Relaxed structures: Cmme Pb2OClF(111) on Immm K2PtS2(011)

2 cells of Pb2OClF(111) on 5 of K2PtS2(011), with [10-1] along [31-1]; the film is strained by +1.5% and −2.2% in the plane and +0.8% along its normal. The learned potential PET-MAD placed the film on the substrate, for up to three pairs of terminations. DFT then relaxed up to 6 Å on each side of the interface, with the rest of the substrate held and the rest of the film rigid, and the same atoms of each slab alone.

The interface (20 Cl, 20 F, 40 K, 20 O, 40 Pb, 20 Pt and 40 S atoms), relaxed in r2SCAN+rVV10:
200
Lattice="-5.4152 -5.8401 0 7.2203 -11.6803 0 0 0 53.76" pbc="T T F"
K 1.804 -16.232 6.678
K -0.001 -10.392 6.678
K 3.609 -10.392 6.678
K -1.806 -4.552 6.678
K 1.804 -4.552 6.678
S -0.004 -13.662 7.044
S 3.606 -13.662 7.044
S -1.809 -7.822 7.044
S 1.802 -7.822 7.044
S -0.004 -1.982 7.044
Pt 1.8 -12.78 8.289
Pt 5.41 -12.78 8.289
Pt -3.615 -6.94 8.289
Pt -0.005 -6.94 8.289
Pt 3.605 -6.94 8.289
S -0.004 -11.848 9.514
S 3.606 -11.848 9.514
S -1.809 -6.007 9.514
S 1.801 -6.007 9.514
S -0.004 -0.167 9.514
K 3.609 -15.044 10.046
K -1.806 -9.204 10.046
K 1.804 -9.204 10.046
K 5.414 -9.204 10.046
K -0.001 -3.364 10.046
K 1.805 -12.087 12.166
K 5.415 -12.087 12.166
K -3.61 -6.247 12.166
K 0 -6.247 12.166
K 3.61 -6.247 12.166
S 1.805 -15.296 12.672
S 0 -9.456 12.672
S 3.61 -9.456 12.672
S -1.805 -3.616 12.672
S 1.805 -3.615 12.672
Pt 0 -14.368 13.895
Pt 3.61 -14.368 13.895
Pt -1.805 -8.528 13.895
Pt 1.805 -8.528 13.895
Pt 0 -2.688 13.895
S 1.805 -13.44 15.119
S 5.415 -13.44 15.119
S -3.61 -7.6 15.119
S 0 -7.6 15.119
S 3.61 -7.6 15.119
K 1.805 -16.649 15.625
K 0 -10.809 15.625
K 3.61 -10.809 15.625
K -1.805 -4.969 15.625
K 1.805 -4.969 15.625
K 0 -13.663 17.789
K 3.61 -13.663 17.789
K -1.805 -7.823 17.789
K 1.805 -7.823 17.789
K 0 -1.983 17.789
S -1.805 -11.032 18.295
S 1.805 -11.032 18.295
S 5.415 -11.032 18.295
S -3.61 -5.192 18.295
S 0 -5.192 18.295
Pt 1.805 -15.944 19.519
Pt 0 -10.104 19.519
Pt 3.61 -10.104 19.519
Pt -1.805 -4.264 19.519
Pt 1.805 -4.264 19.519
S 3.61 -15.017 20.742
S -1.805 -9.176 20.742
S 1.805 -9.176 20.742
S 5.415 -9.176 20.742
S 0 -3.336 20.742
K 1.805 -12.385 21.248
K 5.415 -12.385 21.248
K -3.61 -6.545 21.248
K 0 -6.545 21.248
K 3.61 -6.545 21.248
K 1.843 -15.214 23.432
K 3.563 -9.455 23.395
K -1.803 -3.592 23.4
K 1.812 -3.593 23.372
K 0.002 -9.412 23.452
S -0.007 -12.635 23.848
S -1.831 -6.836 23.94
S 1.798 -6.818 23.89
S -0.011 -0.826 23.892
S 3.652 -12.646 23.967
Pt 0.006 -5.886 25.106
Pt 3.594 -5.879 25.093
Pt -3.596 -5.825 25.148
Pt 1.784 -11.791 25.154
Pt 5.416 -11.68 25.212
S -1.746 -4.949 26.349
S 1.795 -4.909 26.292
S 1.851 -16.583 26.434
S -0.023 -10.861 26.351
S 3.533 -10.894 26.422
K -0.165 -14.202 26.499
K 0.026 -2.247 26.57
K -1.691 -8.45 27.048
K 1.692 -7.872 27.402
K 3.699 -14.127 27.457
Pb 0.834 -12.2 28.846
F 3.879 -7.715 28.762
Pb -3.494 -6.163 28.812
Pb -0.434 -4.25 29.052
Pb 3.751 -10.097 29.189
F -0.306 -1.76 29.179
O 1.483 -10.136 29.265
O -2.657 -4.214 29.369
Cl -0.377 -7.001 29.677
Cl -2.709 -9.589 30.209
Cl 3.58 -12.739 30.285
Cl 1.222 -15.471 30.371
O 0.09 -11.984 31.013
O -3.69 -6.208 31.104
Pb 0.521 -9.693 31.259
F 2.896 -9.085 31.293
F -0.79 -3.491 31.276
Pb -3.28 -3.94 31.53
Pb 3.398 -6.711 31.591
Pb -0.394 -1.054 31.602
Pb -2.341 -7.541 32.451
Pb 1.365 -13.275 32.566
Pb 4.325 -10.307 32.872
Pb 0.681 -4.565 32.869
F 1.847 -10.918 33.066
O 4.611 -7.996 33.095
F -1.736 -5.218 33.135
O 0.959 -2.275 33.096
Cl -1.774 -10.566 33.863
Cl 1.739 -16.348 33.996
Cl 4.717 -13.374 34.182
Cl 1.107 -7.534 34.182
F 1.032 -12.904 35.033
O 3.732 -9.98 35.029
F -2.578 -7.064 35.033
O 0.122 -4.14 35.029
Pb 4.058 -7.717 35.323
Pb 0.448 -1.877 35.323
Pb 1.553 -10.524 35.555
Pb -2.057 -4.684 35.555
Pb 5.025 -11.278 36.456
Pb 1.415 -5.438 36.456
Pb 2.519 -14.087 36.686
Pb -1.091 -8.247 36.686
F 0.131 -14.736 36.973
O 2.845 -11.828 36.984
F -3.479 -8.896 36.973
O -0.765 -5.988 36.984
Cl 1.854 -8.438 37.832
Cl -1.756 -2.598 37.832
Cl -0.648 -11.287 38.066
Cl -4.259 -5.447 38.066
O 1.977 -13.733 38.913
F 4.692 -10.817 38.917
O -1.633 -7.893 38.913
F 1.082 -4.977 38.917
Pb 2.302 -11.471 39.207
Pb -1.308 -5.63 39.207
Pb 5.213 -8.438 39.439
Pb 1.602 -2.597 39.439
Pb 3.269 -15.031 40.34
Pb -0.341 -9.191 40.34
Pb 6.178 -12 40.569
Pb 2.568 -6.16 40.569
O 1.089 -15.581 40.868
F 3.79 -12.65 40.857
O -2.521 -9.741 40.868
F 0.18 -6.809 40.857
Cl 0.098 -12.191 41.715
Cl -3.512 -6.351 41.715
Cl 3.011 -9.201 41.95
Cl -0.599 -3.361 41.95
F 2.96 -14.614 42.832
O 5.625 -11.642 42.81
F -0.65 -8.774 42.832
O 2.015 -5.802 42.81
Pb 0.501 -15.175 43.042
Pb -3.109 -9.335 43.042
Pb 3.442 -12.205 43.289
Pb -0.169 -6.365 43.289
Pb 3.268 -7.054 44.331
Pb -0.342 -1.214 44.331
Pb 0.777 -9.934 44.69
Pb -2.833 -4.094 44.69
F 1.872 -16.3 44.832
O 4.718 -13.479 44.825
F -1.739 -10.46 44.832
O 1.108 -7.639 44.825
Cl 3.798 -10.135 45.564
Cl 0.188 -4.295 45.564
Cl 1.305 -13.041 45.849
Cl -2.306 -7.201 45.849
O 3.621 -15.263 46.748
F 6.485 -12.245 46.68
O 0.011 -9.423 46.748
F 2.875 -6.405 46.68
Pb 4.094 -13.039 46.922
Pb 0.484 -7.199 46.922
Pb 1.497 -15.722 47.021
Pb -2.113 -9.882 47.021

The strained slab of Cmme Pb2OClF(111) alone (20 Cl, 20 F, 20 O and 40 Pb atoms), relaxed in r2SCAN+rVV10:
100
Lattice="-5.4152 -5.8401 0 7.2203 -11.6803 0 0 0 32" pbc="T T F"
Pb 0.72 -12.49 7.049
Pb 3.312 -9.817 6.951
Pb -2.891 -6.652 7.049
Pb -0.298 -3.979 6.951
O 1.194 -10.277 7.236
O -2.416 -4.438 7.236
F 3.722 -7.472 7.3
F 0.112 -1.634 7.3
Cl 3.477 -12.498 8.103
Cl -0.133 -6.66 8.103
Cl 0.994 -15.4 8.384
Cl -2.617 -9.56 8.384
O 0.087 -12.067 9.136
F 2.935 -9.259 9.137
O -3.524 -6.227 9.136
F -0.675 -3.419 9.137
Pb 0.43 -9.774 9.282
Pb -3.18 -3.935 9.282
Pb 3.345 -6.821 9.628
Pb -0.265 -0.982 9.628
Pb 1.369 -13.346 10.665
Pb -2.241 -7.506 10.665
Pb 4.31 -10.374 10.91
Pb 0.7 -4.535 10.911
F 1.847 -10.932 11.125
O 4.601 -8.071 11.144
F -1.763 -5.092 11.125
O 0.991 -2.231 11.144
Cl 1.809 -16.357 11.969
Cl -1.802 -10.517 11.969
Cl 4.708 -13.364 12.238
Cl 1.098 -7.524 12.238
F 1.024 -12.894 13.088
O 3.724 -9.97 13.084
F -2.587 -7.054 13.088
O 0.114 -4.13 13.084
Pb 4.049 -7.707 13.379
Pb 0.439 -1.867 13.379
Pb 1.544 -10.514 13.61
Pb -2.066 -4.674 13.61
Pb 5.016 -11.268 14.511
Pb 1.406 -5.428 14.511
Pb 2.51 -14.077 14.741
Pb -1.1 -8.237 14.741
F 0.122 -14.726 15.028
O 2.836 -11.818 15.039
F -3.488 -8.886 15.028
O -0.774 -5.978 15.039
Cl 1.845 -8.428 15.887
Cl -1.765 -2.588 15.887
Cl -0.657 -11.278 16.121
Cl -4.267 -5.438 16.121
O 1.968 -13.723 16.968
F 4.683 -10.807 16.972
O -1.642 -7.883 16.968
F 1.073 -4.967 16.972
Pb 2.293 -11.461 17.262
Pb -1.317 -5.621 17.262
Pb 5.204 -8.428 17.494
Pb 1.594 -2.587 17.494
Pb 3.26 -15.021 18.395
Pb -0.35 -9.181 18.395
Pb 6.169 -11.99 18.624
Pb 2.559 -6.15 18.624
O 1.08 -15.571 18.923
F 3.782 -12.64 18.912
O -2.53 -9.731 18.923
F 0.171 -6.8 18.912
Cl 0.09 -12.181 19.77
Cl -3.521 -6.341 19.77
Cl 3.002 -9.191 20.005
Cl -0.608 -3.351 20.005
F 2.951 -14.605 20.887
O 5.617 -11.632 20.865
F -0.659 -8.764 20.887
O 2.006 -5.792 20.865
Pb 0.492 -15.165 21.097
Pb -3.118 -9.325 21.097
Pb 3.433 -12.195 21.345
Pb -0.177 -6.355 21.345
Pb 3.259 -7.044 22.386
Pb -0.351 -1.204 22.386
Pb 0.768 -9.924 22.745
Pb -2.842 -4.084 22.745
F 1.863 -16.29 22.887
O 4.709 -13.47 22.88
F -1.747 -10.45 22.887
O 1.099 -7.63 22.88
Cl 3.789 -10.125 23.619
Cl 0.179 -4.285 23.619
Cl 1.296 -13.031 23.904
Cl -2.315 -7.191 23.904
F 6.476 -12.235 24.735
F 2.866 -6.395 24.735
O 3.612 -15.253 24.803
O 0.002 -9.413 24.803
Pb 4.085 -13.029 24.977
Pb 0.475 -7.189 24.977
Pb 1.488 -15.712 25.076
Pb -2.122 -9.872 25.076

The interface (20 Cl, 20 F, 40 K, 20 O, 40 Pb, 20 Pt and 40 S atoms), relaxed in r2SCAN+rVV10:
200
Lattice="-5.4152 -5.8401 0 7.2203 -11.6803 0 0 0 56" pbc="T T F"
K 1.804 -16.232 7.558
K -0.001 -10.392 7.558
K 3.609 -10.392 7.558
K -1.806 -4.552 7.558
K 1.804 -4.552 7.558
S -0.004 -13.662 7.924
S 3.606 -13.662 7.924
S -1.809 -7.822 7.924
S 1.802 -7.822 7.924
S -0.004 -1.982 7.924
Pt 1.8 -12.78 9.169
Pt 5.41 -12.78 9.169
Pt -3.615 -6.94 9.169
Pt -0.005 -6.94 9.169
Pt 3.605 -6.94 9.169
S -0.004 -11.848 10.394
S 3.606 -11.848 10.394
S -1.809 -6.007 10.394
S 1.801 -6.007 10.394
S -0.004 -0.167 10.394
K 3.609 -15.044 10.926
K -1.806 -9.204 10.926
K 1.804 -9.204 10.926
K 5.414 -9.204 10.926
K -0.001 -3.364 10.926
K 1.805 -12.087 13.046
K 5.415 -12.087 13.046
K -3.61 -6.247 13.046
K 0 -6.247 13.046
K 3.61 -6.247 13.046
S 1.805 -15.296 13.552
S 0 -9.456 13.552
S 3.61 -9.456 13.552
S -1.805 -3.616 13.552
S 1.805 -3.615 13.552
Pt 0 -14.368 14.776
Pt 3.61 -14.368 14.776
Pt -1.805 -8.528 14.776
Pt 1.805 -8.528 14.776
Pt 0 -2.688 14.776
S 1.805 -13.44 15.999
S 5.415 -13.44 15.999
S -3.61 -7.6 15.999
S 0 -7.6 15.999
S 3.61 -7.6 15.999
K 1.805 -16.649 16.505
K 0 -10.809 16.505
K 3.61 -10.809 16.505
K -1.805 -4.969 16.505
K 1.805 -4.969 16.505
K 0 -13.663 18.669
K 3.61 -13.663 18.669
K -1.805 -7.823 18.669
K 1.805 -7.823 18.669
K 0 -1.983 18.669
S -1.805 -11.032 19.175
S 1.805 -11.032 19.175
S 5.415 -11.032 19.175
S -3.61 -5.192 19.175
S 0 -5.192 19.175
Pt 1.805 -15.944 20.399
Pt 0 -10.104 20.399
Pt 3.61 -10.104 20.399
Pt -1.805 -4.264 20.399
Pt 1.805 -4.264 20.399
S 3.61 -15.017 21.622
S -1.805 -9.176 21.622
S 1.805 -9.176 21.622
S 5.415 -9.176 21.622
S 0 -3.336 21.622
K 1.805 -12.385 22.128
K 5.415 -12.385 22.128
K -3.61 -6.545 22.128
K 0 -6.545 22.128
K 3.61 -6.545 22.128
K -0.046 -9.464 24.247
K 3.642 -9.456 24.243
K 1.828 -15.291 24.317
K -1.784 -3.593 24.307
K 1.828 -3.503 24.303
S 1.776 -6.632 24.651
S 0.029 -12.708 24.773
S 3.657 -12.607 24.791
S -1.799 -6.754 24.861
S 0.018 -0.891 24.883
Pt 1.796 -11.748 26.015
Pt 3.629 -5.877 25.951
Pt 0.037 -5.795 26.035
Pt 5.426 -11.731 26.136
Pt -3.592 -5.883 26.163
K 1.814 -8.301 27.109
S 1.901 -4.91 27.196
S -0.013 -10.906 27.273
S 3.542 -10.84 27.301
S -1.75 -4.974 27.373
S 1.813 -16.772 27.461
K 3.427 -14.12 27.597
K 0.056 -2.498 27.656
K 0.042 -14.189 27.829
K -1.653 -8.185 27.912
Cl 5.143 -13.194 29.73
Cl 1.33 -7.588 29.799
F 1.367 -13.189 30.021
Pb 2.36 -10.614 29.967
F -2.321 -7.197 30.215
O 4.279 -9.429 30.261
O 0.391 -3.652 30.275
Pb -1.655 -4.626 30.39
Pb 4.419 -7.36 30.938
Pb 0.731 -1.578 30.968
Pb 1.68 -5.09 31.43
Pb 5.443 -10.851 31.555
Pb 2.949 -13.856 31.868
Pb -0.728 -8.074 31.907
O 3.32 -11.601 31.97
O -0.381 -5.797 32.028
F 0.471 -14.295 32.325
F -3.218 -8.597 32.321
Cl 2.453 -8.069 33.06
Cl -1.254 -2.269 33.072
Cl -0.152 -11.034 33.277
Cl -3.785 -5.202 33.283
F 5.166 -10.53 34.035
F 1.537 -4.749 34.038
O 2.444 -13.431 34.095
O -1.202 -7.603 34.133
Pb 2.786 -11.157 34.219
Pb -0.824 -5.345 34.296
Pb 0.249 -13.954 34.728
Pb -3.386 -8.162 34.722
Pb 3.715 -14.736 35.548
Pb 0.105 -8.896 35.548
Pb 6.624 -11.705 35.778
Pb 3.014 -5.865 35.778
O 1.535 -15.286 36.076
F 4.236 -12.355 36.065
O -2.076 -9.446 36.076
F 0.626 -6.514 36.065
Cl 0.544 -11.896 36.923
Cl -3.066 -6.056 36.923
Cl 3.457 -8.906 37.158
Cl -0.154 -3.066 37.158
F 3.382 -14.276 38.009
O 6.082 -11.351 38.005
F -0.228 -8.436 38.009
O 2.472 -5.511 38.005
Pb 0.992 -14.929 38.299
Pb -2.618 -9.089 38.299
Pb 3.902 -11.896 38.531
Pb 0.292 -6.056 38.531
Pb 3.764 -6.809 39.431
Pb 0.154 -0.969 39.431
Pb 1.258 -9.618 39.661
Pb -2.352 -3.778 39.661
F 2.48 -16.108 39.949
F -1.13 -10.268 39.949
O 5.194 -13.199 39.959
O 1.584 -7.359 39.959
Cl 4.204 -9.809 40.807
Cl 0.593 -3.969 40.807
Cl 1.701 -12.659 41.041
Cl -1.909 -6.819 41.041
O 0.716 -9.265 41.888
F 3.431 -6.349 41.892
O -2.894 -3.424 41.888
F -0.179 -0.509 41.892
Pb 4.651 -12.842 42.182
Pb 1.041 -7.002 42.182
Pb 2.147 -15.649 42.414
Pb -1.463 -9.809 42.414
Pb 2.001 -10.572 43.304
Pb -1.609 -4.732 43.304
Pb -0.534 -13.369 43.587
Pb -4.144 -7.529 43.587
O -0.184 -11.11 43.867
F 2.507 -8.167 43.859
O -3.795 -5.27 43.867
F -1.103 -2.327 43.859
Cl 2.41 -13.544 44.709
Cl -1.2 -7.704 44.709
Cl 5.283 -10.538 45.033
Cl 1.673 -4.698 45.033
F 1.796 -10.239 45.723
F -1.814 -4.399 45.723
O 4.386 -7.178 45.833
O 0.776 -1.338 45.833
Pb -0.628 -10.79 46.167
Pb -4.238 -4.95 46.167
Pb 2.269 -7.785 46.453
Pb -1.342 -1.945 46.453
Pb 0.218 -14.308 47.279
Pb 3.248 -11.291 47.268
Pb -3.392 -8.467 47.279
Pb -0.362 -5.451 47.268
F 0.89 -11.881 47.673
O 3.548 -9.172 47.662
F -2.72 -6.041 47.673
O -0.062 -3.332 47.662
Cl 6.177 -11.517 48.393
Cl 2.567 -5.677 48.393

The strained slab of Cmme Pb2OClF(111) alone (20 Cl, 20 F, 20 O and 40 Pb atoms), relaxed in r2SCAN+rVV10:
100
Lattice="-5.4152 -5.8401 0 7.2203 -11.6803 0 0 0 32" pbc="T T F"
Cl 5.088 -13.021 6.624
Cl 1.476 -7.181 6.624
F 1.371 -12.674 7.331
O 4.137 -9.526 7.342
F -2.239 -6.834 7.331
O 0.527 -3.687 7.341
Pb 2.056 -10.218 7.722
Pb 4.435 -7.409 7.736
Pb -1.554 -4.378 7.722
Pb 0.825 -1.569 7.735
Pb 5.402 -10.917 8.553
Pb 1.792 -5.076 8.553
Pb 2.881 -13.743 8.833
Pb -0.729 -7.903 8.833
O 3.287 -11.517 9.168
O -0.323 -5.676 9.168
F 0.451 -14.301 9.274
F -3.159 -8.46 9.275
Cl 2.38 -8.171 9.96
Cl -1.229 -2.33 9.96
Cl -0.146 -11 10.268
Cl -3.757 -5.16 10.268
O 2.44 -13.425 11.127
F 5.163 -10.538 11.13
O -1.17 -7.585 11.127
F 1.552 -4.698 11.13
Pb 2.79 -11.173 11.417
Pb -0.82 -5.333 11.417
Pb 0.259 -13.974 11.697
Pb -3.351 -8.134 11.697
Pb 3.726 -14.732 12.564
Pb 0.115 -8.892 12.564
Pb 6.635 -11.701 12.794
Pb 3.025 -5.861 12.794
O 1.546 -15.282 13.092
F 4.247 -12.351 13.082
O -2.065 -9.442 13.092
F 0.637 -6.51 13.082
Cl 0.555 -11.892 13.94
Cl -3.055 -6.052 13.94
Cl 3.468 -8.902 14.174
Cl -0.143 -3.062 14.174
F 3.393 -14.272 15.025
O 6.093 -11.347 15.021
F -0.217 -8.432 15.025
O 2.483 -5.507 15.021
Pb 1.003 -14.925 15.315
Pb -2.607 -9.085 15.315
Pb 3.913 -11.892 15.547
Pb 0.303 -6.052 15.547
Pb 3.775 -6.805 16.448
Pb 0.165 -0.965 16.448
Pb 1.269 -9.614 16.678
Pb -2.341 -3.774 16.678
F 2.491 -16.104 16.965
O 5.205 -13.195 16.976
F -1.119 -10.264 16.965
O 1.595 -7.355 16.976
Cl 4.214 -9.806 17.823
Cl 0.604 -3.965 17.823
Cl 1.712 -12.655 18.058
Cl -1.898 -6.815 18.058
O 0.727 -9.261 18.904
F 3.442 -6.345 18.909
O -2.883 -3.42 18.904
F -0.168 -0.505 18.909
Pb 4.662 -12.838 19.199
Pb 1.052 -6.998 19.199
Pb 2.158 -15.645 19.431
Pb -1.452 -9.805 19.431
Pb 2.012 -10.568 20.32
Pb -1.598 -4.728 20.32
Pb -0.523 -13.365 20.604
Pb -4.133 -7.525 20.604
O -0.173 -11.106 20.884
F 2.518 -8.163 20.875
O -3.784 -5.266 20.884
F -1.092 -2.323 20.875
Cl 2.421 -13.54 21.726
Cl -1.189 -7.7 21.726
Cl 5.294 -10.534 22.05
Cl 1.684 -4.694 22.05
F 1.807 -10.235 22.739
F -1.803 -4.395 22.739
O 4.397 -7.174 22.849
O 0.787 -1.334 22.849
Pb -0.617 -10.786 23.184
Pb -4.227 -4.946 23.184
Pb 2.279 -7.781 23.469
Pb -1.331 -1.941 23.469
Pb 0.229 -14.304 24.295
Pb 3.259 -11.287 24.285
Pb -3.381 -8.464 24.295
Pb -0.351 -5.447 24.285
F 0.901 -11.877 24.69
O 3.559 -9.168 24.678
F -2.709 -6.037 24.69
O -0.051 -3.328 24.678
Cl 6.188 -11.513 25.409
Cl 2.578 -5.673 25.409
